Relaxed structures: Cmcm ScGe(111) on Pnma GdScO3(100)

3 cells of ScGe(111) on 2 of GdScO3(100), with [1-10] along [001]; the film is strained by +3.3% and −2.9% in the plane and +0.4% along its normal. The learned potential PET-MAD placed the film on the substrate, for up to three pairs of terminations. DFT then relaxed up to 6 Å on each side of the interface, with the rest of the substrate held and the rest of the film rigid, and the same atoms of each slab alone.

The interface (28 Gd, 30 Ge, 84 O and 58 Sc atoms), relaxed in r2SCAN+rVV10:
200
Lattice="5.4513 0 0 0 15.8193 0 0 0 46.08" pbc="T T F"
O 3.458 0.139 7.014
O 3.458 3.818 7.013
O 3.458 8.049 7.014
O 3.458 11.728 7.013
O 0.577 1.98 7.46
O 0.577 9.889 7.46
Gd 2.818 5.934 7.694
Gd 2.818 13.844 7.694
Sc 5.276 0.117 7.866
Sc 5.275 3.841 7.865
Sc 5.276 8.027 7.866
Sc 5.275 11.75 7.865
Gd 2.663 1.981 8.007
O 4.933 5.934 8.032
Gd 2.663 9.89 8.007
O 4.933 13.844 8.032
O 1.576 4.501 8.956
O 1.577 7.364 8.956
O 1.576 12.41 8.956
O 1.577 15.274 8.956
O 4.427 0.512 9.61
O 4.426 3.44 9.608
O 4.427 8.422 9.61
O 4.426 11.35 9.608
O 2.001 1.978 10.283
Gd 0.15 5.933 10.283
O 2.001 9.888 10.283
Gd 0.15 13.843 10.283
Sc 2.69 0.018 10.634
Sc 2.69 3.937 10.635
Sc 2.69 7.928 10.634
Sc 2.69 11.846 10.635
O 3.405 5.933 10.877
O 3.405 13.843 10.877
Gd 5.339 1.978 11.025
Gd 5.339 9.888 11.025
O 1.065 4.496 11.788
O 1.067 7.369 11.788
O 1.065 12.405 11.788
O 1.067 15.279 11.788
O 3.767 0.512 12.379
O 3.767 3.443 12.379
O 3.767 8.422 12.379
O 3.767 11.352 12.379
Gd 2.626 5.932 13.134
Gd 2.626 13.842 13.134
O 0.68 1.977 13.193
O 0.68 9.887 13.193
Sc 0 0 13.492
Sc 0 3.955 13.492
Sc 0 7.91 13.492
Sc 0 11.864 13.492
O 4.771 5.932 13.792
O 4.771 13.842 13.792
Gd 2.825 1.977 13.85
Gd 2.825 9.887 13.85
O 1.685 4.467 14.606
O 1.685 7.398 14.606
O 1.685 12.376 14.606
O 1.685 15.307 14.606
O 4.41 0.512 15.249
O 4.41 3.443 15.249
O 4.41 8.422 15.249
O 4.41 11.352 15.249
Gd 0.1 5.932 16.005
Gd 0.1 13.842 16.005
O 2.046 1.977 16.063
O 2.046 9.887 16.063
Sc 2.726 0 16.362
Sc 2.726 3.955 16.362
Sc 2.726 7.91 16.362
Sc 2.726 11.864 16.362
Gd 5.352 1.977 16.72
O 3.406 5.932 16.662
Gd 5.352 9.887 16.72
O 3.406 13.842 16.662
O 1.041 4.467 17.476
O 1.041 7.398 17.476
O 1.041 12.376 17.476
O 1.041 15.307 17.476
O 3.767 0.512 18.119
O 3.767 3.443 18.119
O 3.767 8.422 18.119
O 3.767 11.352 18.119
O 0.68 1.977 18.933
Gd 2.626 5.932 18.875
O 0.68 9.887 18.933
Gd 2.626 13.842 18.875
Sc 0 0 19.233
Sc 0 3.955 19.233
Sc 0 7.91 19.233
Sc 0 11.864 19.233
O 4.771 5.932 19.532
O 4.771 13.842 19.532
Gd 2.825 1.977 19.591
Gd 2.825 9.887 19.591
O 1.685 4.467 20.346
O 1.685 7.398 20.346
O 1.685 12.376 20.346
O 1.685 15.307 20.346
O 4.389 0.535 20.936
O 4.402 3.461 20.94
O 4.394 8.443 20.99
O 4.437 11.302 20.988
Gd 0.098 5.961 21.74
O 2.083 1.993 21.845
O 2.032 9.891 21.834
Gd 0.128 13.784 21.771
Sc 2.763 3.966 22.085
Sc 2.702 7.945 22.078
Sc 2.78 11.825 22.105
Sc 2.753 15.812 22.055
O 3.381 5.979 22.31
O 3.388 13.811 22.325
Gd 5.331 1.994 22.422
Gd 5.314 9.83 22.525
O 1.064 15.328 23.132
O 1.099 4.547 23.211
O 0.962 7.57 23.224
O 1.137 12.265 23.273
O 3.937 3.416 23.726
O 3.833 0.491 23.79
O 3.938 11.237 23.816
O 3.724 8.384 23.897
Gd 2.615 6.046 24.485
O 0.589 1.993 24.626
Gd 2.716 13.837 24.561
Sc 0.072 15.747 24.845
O 4.875 13.856 24.853
Sc 0.142 4.011 24.988
Sc 0.071 11.984 25.006
Gd 2.715 2.003 25.093
Sc 5.341 7.743 25.098
O 4.718 5.811 25.166
Gd 2.687 9.824 25.38
O 0.363 9.914 25.467
O 2.163 4.297 25.724
O 1.867 15.524 25.784
O 2.3 12.056 25.909
O 1.597 7.384 26.032
Sc 3.237 4.726 27.477
Ge 4.053 7.663 27.632
Sc 5.385 10.095 27.705
Ge 0.063 12.84 27.739
Sc 1.62 15.436 27.769
Ge 1.99 2.257 27.902
Sc 2.774 12.307 27.925
Sc 1.256 7.057 28.056
Ge 4.248 14.889 28.223
Ge 0.478 4.289 28.336
Ge 2.571 9.582 28.427
Sc 4.65 1.855 28.454
Ge 2.345 5.137 30.21
Sc 3.722 7.64 30.348
Ge 4.205 10.391 30.282
Ge 0.452 15.64 30.294
Sc 0.053 12.887 30.393
Sc 1.843 2.393 30.487
Sc 4.88 4.479 30.983
Ge 0.827 6.973 31.046
Sc 1.304 9.753 31.006
Ge 2.644 12.271 31.043
Sc 3.065 15.025 30.993
Ge 4.404 1.704 31.166
Ge 0.713 2.522 32.899
Ge 2.53 7.795 32.899
Ge 4.347 13.068 32.899
Sc 2.038 5.024 33.02
Sc 3.855 10.297 33.02
Sc 0.221 15.57 33.02
Sc 3.252 1.846 33.658
Sc 5.069 7.119 33.658
Sc 1.435 12.392 33.658
Ge 4.581 4.346 33.778
Ge 0.947 9.619 33.778
Ge 2.764 14.892 33.778
Ge 0.898 5.153 35.555
Ge 2.716 10.426 35.555
Ge 4.533 15.699 35.555
Sc 0.404 2.386 35.687
Sc 2.221 7.659 35.687
Sc 4.038 12.932 35.687
Sc 3.443 4.485 36.31
Sc 5.26 9.758 36.31
Sc 1.625 15.031 36.31
Ge 2.98 1.725 36.381
Ge 4.797 6.998 36.381
Ge 1.163 12.271 36.381
Sc 0.608 4.991 38.298
Sc 2.425 10.264 38.298
Sc 4.242 15.537 38.298
Ge 4.63 2.541 38.37
Ge 0.996 7.814 38.37
Ge 2.813 13.088 38.37
Sc 1.855 1.915 38.838
Sc 3.672 7.188 38.838
Sc 0.038 12.461 38.838
Ge 3.229 4.48 39.136
Ge 5.046 9.753 39.136
Ge 1.411 15.026 39.136

The strained slab of Cmcm ScGe(111) alone (30 Ge and 30 Sc atoms), relaxed in r2SCAN+rVV10:
60
Lattice="5.4513 0 0 0 15.8193 0 0 0 25.6" pbc="T T F"
Ge 2.074 2.384 6.988
Ge 3.891 7.657 6.988
Ge 0.257 12.93 6.988
Sc 3.446 4.943 7.294
Sc 5.263 10.216 7.294
Sc 1.628 15.489 7.294
Ge 0.671 4.329 7.712
Ge 2.488 9.602 7.712
Ge 4.305 14.875 7.712
Sc 4.706 1.868 7.855
Sc 1.072 7.141 7.855
Sc 2.889 12.414 7.855
Sc 1.892 2.38 9.817
Ge 2.361 5.137 9.755
Sc 3.709 7.653 9.817
Ge 4.178 10.41 9.755
Sc 0.075 12.926 9.817
Ge 0.543 15.683 9.755
Sc 4.934 4.478 10.44
Sc 1.299 9.751 10.44
Sc 3.116 15.024 10.44
Ge 4.436 1.72 10.586
Ge 0.802 6.993 10.586
Ge 2.619 12.266 10.586
Ge 0.747 2.529 12.362
Ge 2.564 7.802 12.362
Ge 4.381 13.075 12.362
Sc 2.072 5.031 12.483
Sc 3.89 10.304 12.483
Sc 0.255 15.577 12.483
Sc 3.287 1.853 13.12
Sc 5.104 7.126 13.12
Sc 1.47 12.399 13.12
Ge 4.615 4.353 13.241
Ge 0.981 9.626 13.241
Ge 2.798 14.899 13.241
Ge 0.933 5.159 15.018
Ge 2.75 10.432 15.018
Ge 4.567 15.706 15.018
Sc 0.438 2.393 15.15
Sc 2.255 7.666 15.15
Sc 4.072 12.939 15.15
Ge 3.014 1.732 15.844
Sc 3.477 4.492 15.773
Ge 4.831 7.005 15.844
Sc 5.294 9.765 15.773
Ge 1.197 12.278 15.844
Sc 1.66 15.038 15.773
Ge 4.665 2.548 17.833
Sc 0.642 4.998 17.76
Ge 1.03 7.821 17.833
Sc 2.46 10.271 17.76
Ge 2.848 13.094 17.833
Sc 4.277 15.544 17.76
Sc 1.889 1.922 18.3
Sc 3.707 7.195 18.3
Sc 0.072 12.468 18.3
Ge 3.263 4.487 18.598
Ge 5.08 9.76 18.598
Ge 1.446 15.033 18.598
